Relaxed structures from a DFT study of an adlayer of SiH on Si-terminated IrSi(011) (axes b < a < c)

They can include metastable forms and reference structures, such as a clean host or a free molecule. Learned potentials proposed many of the starting structures, and made any amorphous part.

A slab (H18Ir48Si66), relaxed in rev-vdW-DF2 with the first 48 atoms held:
132
Lattice="13.176 0 0 -5.5698 11.9409 0 0 0 25" pbc="T T F"
Si 6.923 2.416 6
Si -0.296 2.818 6
Si 2.237 5.401 6
Si 8.194 5.803 6
Si -2.449 8.386 6
Si 3.507 8.788 6
Si 6.04 11.371 6
Si -1.179 11.774 6
Ir 0.398 0.6 6.788
Ir 4.62 2.107 6.788
Ir 8.888 3.585 6.788
Ir -0.066 5.092 6.788
Ir 4.201 6.571 6.788
Ir 8.423 8.078 6.788
Ir -0.485 9.556 6.788
Ir 3.737 11.063 6.788
Ir 6.696 0.194 7.05
Ir 10.963 1.672 7.05
Ir 2.009 3.179 7.05
Ir 6.277 4.657 7.05
Ir -2.677 6.164 7.05
Ir 1.59 7.643 7.05
Ir 5.812 9.15 7.05
Ir -3.096 10.628 7.05
Si 2.703 0.961 7.837
Si 8.66 1.364 7.837
Si 11.193 3.947 7.837
Si 3.973 4.349 7.837
Si 6.506 6.932 7.837
Si -0.713 7.334 7.837
Si 1.82 9.917 7.837
Si 7.777 10.319 7.837
Si 12.434 0.724 8.916
Si 5.215 1.126 8.916
Si 7.747 3.709 8.916
Si 0.528 4.111 8.916
Si 3.061 6.694 8.916
Si 9.018 7.096 8.916
Si -1.625 9.68 8.916
Si 4.331 10.082 8.916
Ir 10.131 0.415 9.704
Ir 1.222 1.894 9.704
Ir 5.444 3.401 9.704
Ir 9.712 4.879 9.704
Ir 0.758 6.386 9.704
Ir 5.025 7.864 9.704
Ir -3.929 9.371 9.704
Ir 0.339 10.849 9.704
Ir -1.381 2.978 9.947
Ir 7.097 5.927 9.94
Ir -1.841 7.472 9.935
Ir 3.324 0.017 9.996
Ir 7.541 1.533 10.011
Ir 2.835 4.522 9.97
Ir 6.646 10.427 10.012
Ir 2.424 8.946 10.061
Si 3.499 2.314 10.644
Si -4.528 11.597 10.64
Si 9.518 2.689 10.694
Si -1.164 5.253 10.733
Si 4.863 5.631 10.686
Si 2.614 11.249 10.731
Si 0.122 8.592 10.757
Si 7.324 8.165 10.892
Si 0.052 2.001 11.766
Si 6.027 2.452 11.821
Si 1.273 5.508 11.849
Si 3.918 7.984 11.848
Si -3.376 8.404 11.812
Si -0.8 10.985 11.814
Si 5.105 11.289 11.822
Si 8.477 5.111 11.879
Ir -2.64 6.176 12.512
Ir 6.734 0.25 12.623
Ir 10.948 1.707 12.57
Ir 1.958 3.197 12.575
Ir -3.092 10.665 12.612
Ir 4.023 1.198 12.721
Ir 3.511 5.669 12.683
Ir 7.358 11.668 12.671
Ir 8.283 2.749 12.797
Ir 6.244 4.725 12.775
Ir 5.88 9.128 12.784
Ir -1.068 8.729 12.868
Ir 3.21 10.176 12.882
Ir -0.571 4.313 12.962
Ir 1.611 7.742 13.017
Si 4.211 3.513 13.339
Ir 8.048 7.337 13.337
Si 1.794 0.896 13.523
Si 10.241 3.953 13.503
Si 0.836 10.001 13.514
Si 9.053 0.533 13.624
Si 5.604 6.835 13.606
Si 8.115 9.683 13.731
Si -0.369 6.579 13.803
Si 11.915 0.81 14.566
Si 0.822 3.246 14.624
Si -2.998 7.376 14.586
Si 2.596 6.393 14.736
Si -2.435 9.786 14.777
Si 3.006 8.907 14.92
Si 6.431 0.266 14.979
Si 4.585 1.673 15.027
Si 5.864 3.832 15.062
Si 8.065 3.099 15.204
Si 5.764 9.158 15.182
H 0.618 10.573 15.182
Si -1.59 4.019 15.375
H 10.948 0.26 15.579
Si 0.81 0.838 15.687
H 1.653 5.756 15.718
Si 7.501 7.493 15.702
H -1.347 10.324 15.671
Si 4.545 7.176 15.758
Si 8.496 0.9 15.874
H 1.507 3.674 15.886
Si -1.407 6.274 15.924
Si -4.453 10.432 15.915
H 8.7 4.229 15.968
H 3.574 1.757 16.134
H 5.208 4.721 16.093
H 5.492 10.323 16.093
H 2.306 9.272 16.203
H 11.481 2.873 16.353
H 7.006 6.3 16.485
H 8.584 8.007 16.627
H 1.155 1.488 17.003
H 8.983 0.37 17.194
H -1.002 6.809 17.266
H 4.603 7.075 17.251
H 8.428 10.118 17.355

A slab (H18Ir48Si66), relaxed in rev-vdW-DF2 with the first 48 atoms held:
132
Lattice="13.176 0 0 -5.5698 11.9409 0 0 0 25" pbc="T T F"
Si 6.923 2.416 6
Si -0.296 2.818 6
Si 2.237 5.401 6
Si 8.194 5.803 6
Si -2.449 8.386 6
Si 3.507 8.788 6
Si 6.04 11.371 6
Si -1.179 11.774 6
Ir 0.398 0.6 6.788
Ir 4.62 2.107 6.788
Ir 8.888 3.585 6.788
Ir -0.066 5.092 6.788
Ir 4.201 6.571 6.788
Ir 8.423 8.078 6.788
Ir -0.485 9.556 6.788
Ir 3.737 11.063 6.788
Ir 6.696 0.194 7.05
Ir 10.963 1.672 7.05
Ir 2.009 3.179 7.05
Ir 6.277 4.657 7.05
Ir -2.677 6.164 7.05
Ir 1.59 7.643 7.05
Ir 5.812 9.15 7.05
Ir -3.096 10.628 7.05
Si 2.703 0.961 7.837
Si 8.66 1.364 7.837
Si 11.193 3.947 7.837
Si 3.973 4.349 7.837
Si 6.506 6.932 7.837
Si -0.713 7.334 7.837
Si 1.82 9.917 7.837
Si 7.777 10.319 7.837
Si 12.434 0.724 8.916
Si 5.215 1.126 8.916
Si 7.747 3.709 8.916
Si 0.528 4.111 8.916
Si 3.061 6.694 8.916
Si 9.018 7.096 8.916
Si -1.625 9.68 8.916
Si 4.331 10.082 8.916
Ir 10.131 0.415 9.704
Ir 1.222 1.894 9.704
Ir 5.444 3.401 9.704
Ir 9.712 4.879 9.704
Ir 0.758 6.386 9.704
Ir 5.025 7.864 9.704
Ir -3.929 9.371 9.704
Ir 0.339 10.849 9.704
Ir 2.402 8.946 9.937
Ir 3.321 0.038 10.015
Ir 7.536 1.492 9.978
Ir -1.375 3.015 10.024
Ir 7.111 5.942 9.985
Ir -1.86 7.478 9.982
Ir 6.655 10.455 9.952
Ir 2.862 4.524 10.058
Si 3.519 2.319 10.719
Si -1.211 5.316 10.704
Si 4.88 5.637 10.744
Si -4.543 11.614 10.68
Si 7.344 8.212 10.792
Si 0.115 8.628 10.754
Si 2.636 11.209 10.827
Si 9.48 2.677 10.878
Si 0.188 2.068 11.843
Si 8.657 5.115 11.77
Si 1.411 5.502 11.838
Si 3.868 8.094 11.767
Si -3.263 8.438 11.849
Si -0.769 11.101 11.812
Si 5.169 11.448 11.834
Si 6.166 2.554 11.858
Ir 5.858 9.229 12.565
Ir 6.831 0.363 12.736
Ir 11.088 1.774 12.703
Ir -0.515 4.311 12.718
Ir 1.634 7.795 12.671
Ir -3.033 10.732 12.663
Ir 7.458 11.739 12.72
Ir 4.068 1.269 12.807
Ir 2.039 3.257 12.827
Ir 3.664 5.766 12.813
Ir -0.973 8.818 12.94
Ir 6.453 4.756 12.983
Ir -2.639 6.315 12.963
Ir 8.585 2.997 13.255
Ir 7.93 7.359 13.279
Ir 3.275 10.247 13.276
Si 8.181 9.664 13.413
Si 0.9 10.085 13.384
Si 4.341 3.584 13.497
Si 5.63 6.992 13.477
Si 9.122 0.711 13.615
Si 1.801 0.965 13.706
Si -0.185 6.547 13.681
Si 10.707 3.884 13.968
Si 8.624 5.291 14.268
Si 0.85 3.935 14.762
Si 2.409 8.453 14.801
Si 5.037 9.114 14.783
Si -2.313 10.031 14.83
Si 11.671 0.891 14.905
Si -2.287 7.594 14.994
Si 4.546 1.717 15.117
Si 3.911 6.755 15.081
Si 6.51 0.503 15.177
Si 6.1 3.803 15.199
Si 4.358 11.267 15.423
Si 7.907 2.327 15.525
H 1.661 4.967 15.523
Si 7.917 8.114 15.605
H -1.243 10.771 15.584
H 6.321 8.821 15.727
Si 0.694 0.508 15.751
H 8.612 5.223 15.773
H 11.124 1.883 15.927
H 9.528 7.55 15.907
Si -1.219 4.041 15.994
Si -0.657 6.325 16.014
H 1.617 8.828 16.019
H 0.988 11.188 16.005
H 3.514 1.914 16.194
Si -4.224 10.213 16.238
H 5.635 4.705 16.305
H 4.208 6.224 16.445
H 8.751 2.57 16.747
H 7.475 7.234 16.75
H 3.582 11.356 16.7
H 0.984 1.305 17.007
H 0.216 6.859 17.109
H -1.425 3.522 17.389
H -3.892 10.085 17.705

A slab (H20Ir48Si68), relaxed in rev-vdW-DF2 with the first 48 atoms held:
136
Lattice="13.176 0 0 -5.5698 11.9409 0 0 0 25" pbc="T T F"
Si 6.923 2.416 6
Si -0.296 2.818 6
Si 2.237 5.401 6
Si 8.194 5.803 6
Si -2.449 8.386 6
Si 3.507 8.788 6
Si 6.04 11.371 6
Si -1.179 11.774 6
Ir 0.398 0.6 6.788
Ir 4.62 2.107 6.788
Ir 8.888 3.585 6.788
Ir -0.066 5.092 6.788
Ir 4.201 6.571 6.788
Ir 8.423 8.078 6.788
Ir -0.485 9.556 6.788
Ir 3.737 11.063 6.788
Ir 6.696 0.194 7.05
Ir 10.963 1.672 7.05
Ir 2.009 3.179 7.05
Ir 6.277 4.657 7.05
Ir -2.677 6.164 7.05
Ir 1.59 7.643 7.05
Ir 5.812 9.15 7.05
Ir -3.096 10.628 7.05
Si 2.703 0.961 7.837
Si 8.66 1.364 7.837
Si 11.193 3.947 7.837
Si 3.973 4.349 7.837
Si 6.506 6.932 7.837
Si -0.713 7.334 7.837
Si 1.82 9.917 7.837
Si 7.777 10.319 7.837
Si 12.434 0.724 8.916
Si 5.215 1.126 8.916
Si 7.747 3.709 8.916
Si 0.528 4.111 8.916
Si 3.061 6.694 8.916
Si 9.018 7.096 8.916
Si -1.625 9.68 8.916
Si 4.331 10.082 8.916
Ir 10.131 0.415 9.704
Ir 1.222 1.894 9.704
Ir 5.444 3.401 9.704
Ir 9.712 4.879 9.704
Ir 0.758 6.386 9.704
Ir 5.025 7.864 9.704
Ir -3.929 9.371 9.704
Ir 0.339 10.849 9.704
Ir 3.321 0.019 9.991
Ir 7.552 1.53 10.024
Ir -1.36 2.989 9.997
Ir 2.827 4.483 9.965
Ir -1.846 7.495 9.98
Ir 6.626 10.431 9.995
Ir 7.119 5.968 10.056
Ir 2.442 8.951 10.077
Si -1.215 5.294 10.629
Si 3.499 2.3 10.671
Si 9.54 2.669 10.741
Si 4.843 5.618 10.727
Si 0.155 8.614 10.709
Si -4.536 11.599 10.662
Si 7.256 8.259 10.781
Si 2.634 11.244 10.752
Si 0.134 1.981 11.819
Si 6.087 2.462 11.826
Si 1.39 5.449 11.793
Si -3.412 8.379 11.818
Si -0.768 11.005 11.805
Si 5.171 11.339 11.817
Si 8.573 5.009 11.906
Si 3.995 7.993 11.901
Ir -3.053 10.634 12.583
Ir 6.782 0.257 12.654
Ir 4.026 1.192 12.742
Ir 11.02 1.7 12.659
Ir -0.61 4.224 12.687
Ir 3.586 5.699 12.73
Ir -2.663 6.227 12.698
Ir 7.437 11.641 12.685
Ir -1.012 8.741 12.813
Ir 8.362 2.777 12.883
Ir 1.964 3.225 12.904
Ir 6.269 4.674 12.856
Ir 7.85 7.159 12.877
Ir 3.262 10.147 12.943
Ir 1.641 7.696 13.143
Ir 5.888 9.172 13.181
Si 4.304 3.485 13.331
Si -0.362 6.467 13.293
Si 0.879 9.985 13.507
Si 9.067 0.592 13.644
Si 1.802 0.83 13.607
Si 8.205 9.528 13.642
Si 10.359 3.952 13.691
Si 5.491 6.798 13.731
Si 0.147 3.014 14.712
Si -2.373 7.453 14.747
Si -2.245 9.891 14.73
Si 4.84 10.668 14.729
Si 11.63 0.745 14.778
Si 2.329 4.46 14.927
Si 6.472 0.19 15.012
Si 4.636 1.602 15.044
Si 2.904 8.673 14.96
Si 5.939 3.745 15.114
H 0.706 10.481 15.149
Si 1.249 6.484 15.238
Si 8.099 2.985 15.306
Si 7.956 6.959 15.262
Si 0.686 0.562 15.649
Si 6.462 8.722 15.629
H -1.164 10.505 15.577
Si -1.75 4.01 15.842
Si 4.638 7.373 15.846
Si -4.252 10.187 15.845
H 10.911 1.488 15.914
H 1.148 3.594 15.851
H 9.392 7.266 15.863
Si 8.493 0.816 15.979
H 3.185 4.131 16.107
H 7.684 5.747 16.106
H 2.173 9.332 16.099
H 4.273 10.321 16.087
H 3.635 1.656 16.163
H 8.798 4.002 16.154
H 5.374 4.603 16.202
Si -0.986 6.208 16.157
H 1.8 7.189 16.454
H 6.614 9.954 16.511
H 0.971 1.21 16.989
H 4.293 6.466 16.99
H 10.97 3.505 17.188
H -4.318 9.555 17.213
H 8.924 0.349 17.337
H -0.943 6.685 17.582

A slab (H20Ir48Si68), relaxed in rev-vdW-DF2 with the first 48 atoms held:
136
Lattice="13.176 0 0 -5.5698 11.9409 0 0 0 25" pbc="T T F"
Si 6.923 2.416 6
Si -0.296 2.818 6
Si 2.237 5.401 6
Si 8.194 5.803 6
Si -2.449 8.386 6
Si 3.507 8.788 6
Si 6.04 11.371 6
Si -1.179 11.774 6
Ir 0.398 0.6 6.788
Ir 4.62 2.107 6.788
Ir 8.888 3.585 6.788
Ir -0.066 5.092 6.788
Ir 4.201 6.571 6.788
Ir 8.423 8.078 6.788
Ir -0.485 9.556 6.788
Ir 3.737 11.063 6.788
Ir 6.696 0.194 7.05
Ir 10.963 1.672 7.05
Ir 2.009 3.179 7.05
Ir 6.277 4.657 7.05
Ir -2.677 6.164 7.05
Ir 1.59 7.643 7.05
Ir 5.812 9.15 7.05
Ir -3.096 10.628 7.05
Si 2.703 0.961 7.837
Si 8.66 1.364 7.837
Si 11.193 3.947 7.837
Si 3.973 4.349 7.837
Si 6.506 6.932 7.837
Si -0.713 7.334 7.837
Si 1.82 9.917 7.837
Si 7.777 10.319 7.837
Si 12.434 0.724 8.916
Si 5.215 1.126 8.916
Si 7.747 3.709 8.916
Si 0.528 4.111 8.916
Si 3.061 6.694 8.916
Si 9.018 7.096 8.916
Si -1.625 9.68 8.916
Si 4.331 10.082 8.916
Ir 10.131 0.415 9.704
Ir 1.222 1.894 9.704
Ir 5.444 3.401 9.704
Ir 9.712 4.879 9.704
Ir 0.758 6.386 9.704
Ir 5.025 7.864 9.704
Ir -3.929 9.371 9.704
Ir 0.339 10.849 9.704
Ir 3.33 0.009 9.995
Ir 7.532 1.505 9.977
Ir -1.356 2.994 9.995
Ir 2.845 4.49 9.977
Ir 7.134 5.979 9.995
Ir -1.841 7.475 9.977
Ir 2.447 8.965 9.995
Ir 6.648 10.46 9.977
Si 3.469 2.286 10.736
Si 9.53 2.658 10.663
Si -1.217 5.271 10.736
Si 4.844 5.643 10.663
Si 7.272 8.257 10.736
Si 0.158 8.628 10.663
Si 2.586 11.242 10.736
Si -4.529 11.613 10.663
Si 5.991 2.306 11.79
Si 1.305 5.291 11.79
Si -3.381 8.276 11.79
Si 5.108 11.261 11.79
Si 0.126 1.963 11.874
Si 8.616 4.949 11.874
Si 3.929 7.934 11.874
Si -0.757 10.919 11.874
Ir 10.926 1.659 12.602
Ir 6.24 4.644 12.602
Ir 1.553 7.629 12.602
Ir -3.133 10.615 12.602
Ir 6.77 0.179 12.73
Ir 2.084 3.164 12.73
Ir -2.603 6.149 12.73
Ir 5.887 9.135 12.729
Ir 4.045 1.09 12.803
Ir 8.247 2.66 12.758
Ir -0.642 4.075 12.803
Ir 3.561 5.645 12.758
Ir 7.848 7.06 12.803
Ir -1.126 8.63 12.758
Ir 3.162 10.045 12.803
Ir 7.364 11.616 12.758
Si 9.066 0.456 13.424
Si 4.38 3.441 13.424
Si -0.307 6.426 13.424
Si 8.183 9.411 13.424
Si 1.722 0.861 13.642
Si 10.212 3.846 13.642
Si 5.525 6.831 13.642
Si 0.839 9.817 13.642
Si 11.552 0.422 14.545
Si 6.866 3.407 14.545
Si 2.179 6.393 14.545
Si -2.507 9.378 14.545
Si 4.29 0.45 15.16
Si 7.378 0.535 15.159
Si -0.397 3.435 15.16
Si 2.692 3.519 15.159
Si 8.093 6.42 15.16
Si -1.995 6.504 15.158
Si 3.407 9.406 15.16
Si 6.495 9.49 15.158
Si 1.22 1.836 15.709
Si 4.923 2.608 15.711
Si 9.709 4.82 15.709
Si 0.237 5.594 15.711
Si 5.024 7.806 15.708
Si 8.726 8.579 15.71
Si 0.338 10.792 15.708
Si 4.04 11.564 15.711
H 12.157 1.004 15.789
H 7.47 3.988 15.79
H 2.784 6.974 15.79
H -1.901 9.958 15.789
H 3.135 0.155 16.093
H 7.559 1.695 16.116
H 11.624 3.141 16.093
H 2.871 4.679 16.115
H 6.937 6.126 16.093
H -1.817 7.664 16.115
H 2.251 9.111 16.093
H 6.674 10.65 16.115
H 9.802 0.33 17.034
H 5.115 3.316 17.034
H 0.428 6.301 17.033
H -4.258 9.285 17.033
H 1.09 1.243 17.087
H 9.579 4.228 17.088
H 4.893 7.214 17.087
H 0.207 10.199 17.087

A slab (H20Ir48Si68), relaxed in rev-vdW-DF2 with the first 48 atoms held:
136
Lattice="13.176 0 0 -5.5698 11.9409 0 0 0 25" pbc="T T F"
Si 6.923 2.416 6
Si -0.296 2.818 6
Si 2.237 5.401 6
Si 8.194 5.803 6
Si -2.449 8.386 6
Si 3.507 8.788 6
Si 6.04 11.371 6
Si -1.179 11.774 6
Ir 0.398 0.6 6.788
Ir 4.62 2.107 6.788
Ir 8.888 3.585 6.788
Ir -0.066 5.092 6.788
Ir 4.201 6.571 6.788
Ir 8.423 8.078 6.788
Ir -0.485 9.556 6.788
Ir 3.737 11.063 6.788
Ir 6.696 0.194 7.05
Ir 10.963 1.672 7.05
Ir 2.009 3.179 7.05
Ir 6.277 4.657 7.05
Ir -2.677 6.164 7.05
Ir 1.59 7.643 7.05
Ir 5.812 9.15 7.05
Ir -3.096 10.628 7.05
Si 2.703 0.961 7.837
Si 8.66 1.364 7.837
Si 11.193 3.947 7.837
Si 3.973 4.349 7.837
Si 6.506 6.932 7.837
Si -0.713 7.334 7.837
Si 1.82 9.917 7.837
Si 7.777 10.319 7.837
Si 12.434 0.724 8.916
Si 5.215 1.126 8.916
Si 7.747 3.709 8.916
Si 0.528 4.111 8.916
Si 3.061 6.694 8.916
Si 9.018 7.096 8.916
Si -1.625 9.68 8.916
Si 4.331 10.082 8.916
Ir 10.131 0.415 9.704
Ir 1.222 1.894 9.704
Ir 5.444 3.401 9.704
Ir 9.712 4.879 9.704
Ir 0.758 6.386 9.704
Ir 5.025 7.864 9.704
Ir -3.929 9.371 9.704
Ir 0.339 10.849 9.704
Ir 3.322 0.014 9.98
Ir 7.544 1.544 10.011
Ir -1.38 2.974 9.99
Ir 2.84 4.51 9.974
Ir -1.846 7.457 9.99
Ir 2.44 8.955 10.021
Ir 6.625 10.429 9.995
Ir 7.127 5.974 10.059
Si 2.606 11.272 10.647
Si -4.547 11.604 10.646
Si 3.508 2.298 10.656
Si 9.526 2.682 10.744
Si 4.86 5.618 10.705
Si 0.153 8.603 10.692
Si -1.183 5.252 10.758
Si 7.273 8.246 10.776
Si 0.04 1.927 11.81
Si 6.061 2.45 11.833
Si 1.308 5.426 11.821
Si 3.943 7.934 11.846
Si -3.363 8.318 11.774
Si -0.781 10.973 11.802
Si 5.115 11.316 11.799
Si 8.58 5.029 11.916
Ir -3.091 10.614 12.523
Ir 6.729 0.253 12.619
Ir 1.937 3.104 12.599
Ir 4.009 1.155 12.729
Ir 10.987 1.647 12.686
Ir 3.555 5.618 12.733
Ir 3.159 10.154 12.711
Ir 7.365 11.544 12.698
Ir 6.264 4.649 12.835
Ir -2.635 6.239 12.75
Ir 1.632 7.692 12.758
Ir -1.028 8.716 12.786
Ir 8.366 2.755 12.886
Ir -0.593 4.259 12.917
Ir 7.807 7.184 12.953
Ir 5.743 9.151 13.071
Si 4.246 3.449 13.354
Si 1.749 0.844 13.549
Si 8.272 9.431 13.516
Si 0.889 9.938 13.471
Si 9.029 0.479 13.602
Si 10.281 3.98 13.658
Si -0.248 6.548 13.67
Si 5.488 6.767 13.732
Si -2.232 9.892 14.646
Si 1.01 3.789 14.688
Si 11.714 1.062 14.831
Si -2.504 7.484 14.805
Si 4.018 9.389 14.764
Si 6.633 10.493 14.938
Si 6.435 0.185 14.964
Si 4.602 1.625 15.038
Si 2.657 5.37 15.037
Si 2.258 7.627 15.039
Si 6.007 3.719 15.071
H 0.792 10.366 15.079
Si 8.148 2.903 15.333
H 5.449 11.534 15.326
Si 7.832 7.057 15.368
Si -1.423 4.171 15.466
H -1.195 10.586 15.499
Si 0.736 0.66 15.677
H 1.211 2.831 15.846
Si -4.235 10.249 15.771
Si 8.515 0.697 15.908
Si 4.714 7.312 15.912
H 9.312 7.381 15.908
H 10.787 1.5 15.969
Si -0.872 6.353 15.964
H 3.925 10.258 15.988
H 7.696 5.772 16.139
H 1.525 8.346 16.145
H 3.605 1.708 16.16
H 8.866 3.889 16.208
H 5.49 4.586 16.181
H 3.433 4.754 16.161
Si 6.491 8.703 16.493
H -1.285 3.173 16.578
H 1.031 1.075 17.104
H 4.276 6.667 17.199
H -4.395 9.68 17.157
H 8.924 0.188 17.26
H -0.272 6.769 17.271
H 6.655 8.875 17.976

A slab (H20Ir48Si68), relaxed in rev-vdW-DF2 with the first 48 atoms held:
136
Lattice="13.176 0 0 -5.5698 11.9409 0 0 0 25" pbc="T T F"
Si 6.923 2.416 6
Si -0.296 2.818 6
Si 2.237 5.401 6
Si 8.194 5.803 6
Si -2.449 8.386 6
Si 3.507 8.788 6
Si 6.04 11.371 6
Si -1.179 11.774 6
Ir 0.398 0.6 6.788
Ir 4.62 2.107 6.788
Ir 8.888 3.585 6.788
Ir -0.066 5.092 6.788
Ir 4.201 6.571 6.788
Ir 8.423 8.078 6.788
Ir -0.485 9.556 6.788
Ir 3.737 11.063 6.788
Ir 6.696 0.194 7.05
Ir 10.963 1.672 7.05
Ir 2.009 3.179 7.05
Ir 6.277 4.657 7.05
Ir -2.677 6.164 7.05
Ir 1.59 7.643 7.05
Ir 5.812 9.15 7.05
Ir -3.096 10.628 7.05
Si 2.703 0.961 7.837
Si 8.66 1.364 7.837
Si 11.193 3.947 7.837
Si 3.973 4.349 7.837
Si 6.506 6.932 7.837
Si -0.713 7.334 7.837
Si 1.82 9.917 7.837
Si 7.777 10.319 7.837
Si 12.434 0.724 8.916
Si 5.215 1.126 8.916
Si 7.747 3.709 8.916
Si 0.528 4.111 8.916
Si 3.061 6.694 8.916
Si 9.018 7.096 8.916
Si -1.625 9.68 8.916
Si 4.331 10.082 8.916
Ir 10.131 0.415 9.704
Ir 1.222 1.894 9.704
Ir 5.444 3.401 9.704
Ir 9.712 4.879 9.704
Ir 0.758 6.386 9.704
Ir 5.025 7.864 9.704
Ir -3.929 9.371 9.704
Ir 0.339 10.849 9.704
Ir 2.832 4.502 9.941
Ir -1.848 7.473 9.947
Ir 7.545 1.533 10.022
Ir -1.379 2.97 10.011
Ir 2.438 8.944 10.02
Ir 6.618 10.439 9.957
Ir -2.263 11.926 9.99
Ir 7.126 5.957 10.052
Si 3.51 2.281 10.634
Si -1.208 5.291 10.663
Si 4.865 5.621 10.658
Si 7.247 8.247 10.72
Si 0.157 8.588 10.717
Si 2.612 11.248 10.689
Si -4.564 11.593 10.667
Si 9.548 2.647 10.763
Si -0.011 1.87 11.827
Si 6.029 2.38 11.835
Si 1.26 5.415 11.783
Si -3.318 8.326 11.759
Si -0.817 10.925 11.825
Si 5.095 11.369 11.844
Si 8.537 4.966 11.916
Si 4.008 7.975 11.902
Ir 1.932 3.076 12.504
Ir 6.74 0.194 12.624
Ir 3.501 5.585 12.608
Ir 3.972 1.09 12.695
Ir -0.644 4.157 12.685
Ir -2.679 6.216 12.669
Ir -3.139 10.575 12.659
Ir 7.301 11.508 12.718
Ir 8.315 2.711 12.84
Ir 6.193 4.582 12.827
Ir 1.608 7.664 12.816
Ir -1.046 8.686 12.773
Ir 3.211 10.126 12.764
Ir 11 1.697 12.868
Ir 7.729 7.099 12.904
Si 8.096 9.353 13.226
Si 4.173 3.397 13.325
Si 0.864 9.9 13.464
Si 9.083 0.46 13.648
Si 1.709 0.881 13.594
Si -0.325 6.438 13.616
Ir 5.67 9.012 13.628
Si 10.282 3.967 13.7
Si 5.355 6.63 13.789
Si 0.904 3.998 14.462
Si 2.631 5.477 14.843
Si -2.573 7.393 14.766
Si -2.619 9.803 14.846
Si 6.435 0.102 14.987
Si 4.555 1.474 14.995
Si 3.815 9.425 14.997
Si 6.749 10.779 14.963
Si 5.856 3.596 15.061
H 0.648 10.353 15.107
Si 11.752 1.859 15.183
Si 8.01 2.811 15.245
Si 2.189 7.717 15.151
Si 7.863 6.847 15.293
H -1.416 10.266 15.625
Si 0.816 1.024 15.763
H 0.799 3.309 15.786
Si 8.5 0.66 15.937
H 3.363 4.67 15.887
Si -0.99 6.097 15.886
H 9.274 7.208 15.916
Si 11.127 4.009 15.951
H 7.758 5.544 16.019
Si 4.494 7.011 16.043
Si 6.294 8.432 16.024
H 5.8 11.325 15.978
H 10.689 1.199 16.077
H 3.567 1.562 16.122
H 8.569 3.839 16.168
H 5.422 4.456 16.212
Si -4.421 10.626 16.157
H 1.305 8.136 16.288
H 3.837 10.239 16.257
H 1.394 1.754 16.951
H -0.347 6.602 17.142
H 8.795 0.251 17.348
H 10.378 3.998 17.261
H 6.374 9.237 17.291
H 4.113 6.366 17.353
H -4.57 10.22 17.595
